Relaxed point defects in Sc2TiO5 (Cmcm)

Each is one defect in a periodic cell, named by the atoms that it adds and removes. Nearby atoms may have rearranged, and its site needn't be the most stable one. Unless it was free, the lattice is the bulk crystal's, which may come from another functional.

One O vacancy (O49Sc20Ti10), loosely relaxed in r2SCAN:
79
Lattice="0 0 -10.0631 0 10.256 0 9.6789 5.128 0" pbc="T T T"
Sc 1.935 3.672 -9.416
Sc 5.816 3.68 -9.408
Sc 0.001 8.812 -9.427
Sc 3.865 8.808 -9.407
Sc 7.745 8.799 -9.416
O 0.001 3.064 -9.222
O 3.874 3.075 -9.229
O 1.912 8.19 -9.179
O 5.807 8.202 -9.227
O 7.769 13.32 -9.176
O 0.002 0.504 -8.852
O 1.934 5.609 -8.866
O 5.812 5.632 -8.85
O 7.754 10.737 -8.867
O 3.869 10.762 -8.849
Ti 7.663 12.066 -7.55
Ti 0.004 1.828 -7.548
O 1.936 2.428 -7.548
Ti 2.023 6.936 -7.547
Ti 5.833 6.967 -7.548
O 3.906 7.585 -7.547
O 7.745 7.556 -7.548
Ti 3.853 12.099 -7.548
O 5.775 12.712 -7.548
O 0.003 0.504 -6.243
O 1.931 5.609 -6.228
O 5.812 5.632 -6.245
O 7.76 10.738 -6.229
O 3.871 10.762 -6.247
O 0 3.064 -5.874
O 3.873 3.075 -5.867
O 1.912 8.192 -5.921
O 5.807 8.203 -5.869
O 7.767 13.316 -5.917
Sc 1.935 3.671 -5.68
Sc 5.816 3.68 -5.688
Sc 0.001 8.812 -5.669
Sc 3.865 8.809 -5.688
Sc 7.744 8.798 -5.681
Sc 0.001 1.458 -4.375
Sc 1.929 6.567 -4.381
Sc 5.799 6.584 -4.376
Sc 3.881 11.714 -4.378
Sc 7.752 11.694 -4.382
O 1.939 2.049 -4.177
O 0 7.188 -4.176
O 3.858 7.189 -4.195
O 7.739 7.177 -4.176
O 5.821 12.315 -4.194
O 1.93 4.622 -3.812
O 5.814 4.628 -3.819
O 7.745 9.748 -3.812
O 3.861 9.758 -3.82
O 9.676 14.886 -3.818
O -0.001 2.694 -2.516
O 3.886 2.694 -2.517
Ti 1.935 3.282 -2.516
Ti 5.818 3.294 -2.516
O 1.934 7.829 -2.516
O 5.792 7.822 -2.516
Ti 3.852 8.427 -2.516
Ti 7.732 8.41 -2.517
O 7.747 12.957 -2.516
Ti 9.674 13.546 -2.516
O 1.928 4.621 -1.222
O 5.817 4.627 -1.213
O 7.747 9.749 -1.221
O 0 9.758 -1.215
O 3.864 9.758 -1.213
O 1.939 2.05 -0.857
O 0.001 7.189 -0.855
O 7.739 7.178 -0.855
O 3.859 7.189 -0.838
O 5.822 12.316 -0.838
Sc 0 1.458 -0.657
Sc 1.93 6.567 -0.65
Sc 5.799 6.583 -0.656
Sc 3.881 11.715 -0.655
Sc 7.753 11.693 -0.65

One O vacancy (O49Sc20Ti10, charge +1, atomic moments summing to 0.6 μB), loosely relaxed in r2SCAN:
79
Lattice="0 0 -10.0631 0 10.256 0 9.6789 5.128 0" pbc="T T T"
Sc 0.001 8.856 -9.489
Sc 1.94 3.662 -9.426
Sc 5.819 3.678 -9.418
Sc 3.856 8.806 -9.418
Sc 7.737 8.789 -9.426
O -0.001 3.069 -9.224
O 3.881 3.071 -9.224
O 5.796 8.199 -9.224
O 1.88 8.179 -9.123
O 7.799 13.309 -9.12
O 1.961 5.601 -8.871
O 5.831 5.625 -8.855
O 9.677 5.641 -8.858
O 7.721 10.73 -8.869
O 3.847 10.753 -8.854
Ti 0 1.836 -7.55
O 1.931 2.421 -7.55
Ti 2.128 6.895 -7.551
Ti 5.865 6.95 -7.551
O 3.919 7.542 -7.551
O 7.745 7.55 -7.55
Ti 7.553 12.027 -7.552
O 5.759 12.667 -7.55
Ti 3.812 12.077 -7.549
O -0.001 0.512 -6.242
O 1.957 5.601 -6.232
O 5.83 5.625 -6.246
O 7.728 10.731 -6.234
O 3.848 10.751 -6.246
O 1.881 8.18 -5.979
O 7.798 13.309 -5.98
O 0 3.068 -5.877
O 3.88 3.072 -5.877
O 5.797 8.199 -5.878
Sc 1.94 3.662 -5.674
Sc 5.818 3.678 -5.685
Sc 3.857 8.804 -5.683
Sc 7.738 8.79 -5.675
Sc 0.002 8.855 -5.614
Sc 1.925 6.56 -4.381
Sc 5.791 6.582 -4.378
Sc 9.675 6.606 -4.37
Sc 3.883 11.715 -4.38
Sc 7.752 11.685 -4.382
O 1.942 2.054 -4.177
O 3.845 7.192 -4.208
O 7.729 7.183 -4.178
O 5.83 12.319 -4.21
O 9.676 12.332 -4.183
O 1.926 4.624 -3.814
O 5.82 4.623 -3.824
O 7.745 9.75 -3.814
O 3.854 9.754 -3.825
O 9.673 14.898 -3.807
O 3.895 2.692 -2.52
Ti 1.936 3.284 -2.52
Ti 5.814 3.295 -2.519
O 1.924 7.818 -2.52
O 5.779 7.823 -2.519
O 9.676 7.827 -2.519
Ti 3.85 8.427 -2.519
Ti 7.725 8.41 -2.518
O 7.749 12.942 -2.52
Ti 9.67 13.528 -2.519
O 1.924 4.624 -1.224
O 5.819 4.623 -1.214
O 3.854 9.754 -1.213
O 7.748 9.751 -1.223
O 9.676 14.899 -1.232
O 1.943 2.055 -0.861
O 7.729 7.182 -0.86
O 9.676 12.332 -0.855
O 3.845 7.193 -0.83
O 5.83 12.319 -0.829
Sc 1.925 6.56 -0.659
Sc 5.791 6.582 -0.66
Sc 9.676 6.606 -0.668
Sc 3.883 11.714 -0.659
Sc 7.751 11.687 -0.657

One O vacancy (O49Sc20Ti10, charge +2), loosely relaxed in r2SCAN:
79
Lattice="0 0 -10.0631 0 10.256 0 9.6789 5.128 0" pbc="T T T"
Sc 2.102 3.718 -9.421
Sc 5.864 3.706 -9.436
Sc 3.816 8.831 -9.435
Sc 7.579 8.846 -9.422
Sc 0 8.866 -9.389
O 3.926 3.114 -9.186
O 1.913 8.217 -9.193
O 5.755 8.244 -9.19
O 7.767 13.344 -9.194
O 9.675 5.81 -8.954
O 1.864 5.634 -8.856
O 5.825 5.656 -8.874
O 3.861 10.781 -8.877
O 7.824 10.76 -8.857
O 1.705 2.597 -7.694
O 7.959 7.718 -7.69
Ti 4.012 12.068 -7.55
O 5.831 12.62 -7.551
Ti 1.894 6.949 -7.533
Ti 5.683 6.945 -7.549
O 3.855 7.495 -7.55
O 0.001 7.564 -7.522
Ti 7.797 12.073 -7.533
Ti 9.676 6.871 -7.433
O 5.804 5.618 -6.266
O 3.884 10.743 -6.266
O 0.004 0.427 -6.223
O 1.9 5.619 -6.245
O 7.782 10.746 -6.244
O 3.836 3.047 -5.961
O 5.843 8.175 -5.953
O 1.95 8.184 -5.869
O 7.732 13.311 -5.869
O 9.677 8.13 -5.779
Sc 1.903 3.667 -5.703
Sc 5.794 3.664 -5.681
Sc 3.886 8.793 -5.679
Sc 7.773 8.795 -5.698
Sc 0.001 8.746 -5.635
Sc 1.963 6.567 -4.373
Sc 5.823 6.56 -4.38
Sc 3.857 11.688 -4.383
Sc 7.718 11.695 -4.372
Sc 0.001 1.436 -4.335
O 1.942 2.041 -4.172
O 0 7.148 -4.172
O 3.897 7.189 -4.187
O 7.738 7.168 -4.17
O 5.782 12.318 -4.188
O 1.954 4.615 -3.831
O 5.78 4.613 -3.83
O -0.001 9.726 -3.788
O 3.896 9.743 -3.829
O 7.723 9.744 -3.828
O 0.001 2.684 -2.533
O 3.847 2.694 -2.494
Ti 1.941 3.318 -2.529
Ti 5.804 3.283 -2.52
O 1.948 7.804 -2.528
O 5.835 7.821 -2.493
Ti 3.868 8.412 -2.519
Ti 7.732 8.445 -2.527
O 7.734 12.931 -2.528
Ti 9.676 13.476 -2.538
O 5.86 4.643 -1.232
O 1.94 4.651 -1.219
O 0.002 9.701 -1.22
O 3.814 9.772 -1.231
O 7.735 9.78 -1.219
Sc 0.001 1.342 -0.842
O 0.002 7.207 -0.834
O 3.878 7.2 -0.841
O 5.801 12.327 -0.84
O 1.874 2.123 -0.744
Sc 1.929 6.6 -0.657
Sc 5.822 6.589 -0.673
O 7.805 7.251 -0.745
Sc 3.857 11.718 -0.675
Sc 7.754 11.73 -0.658
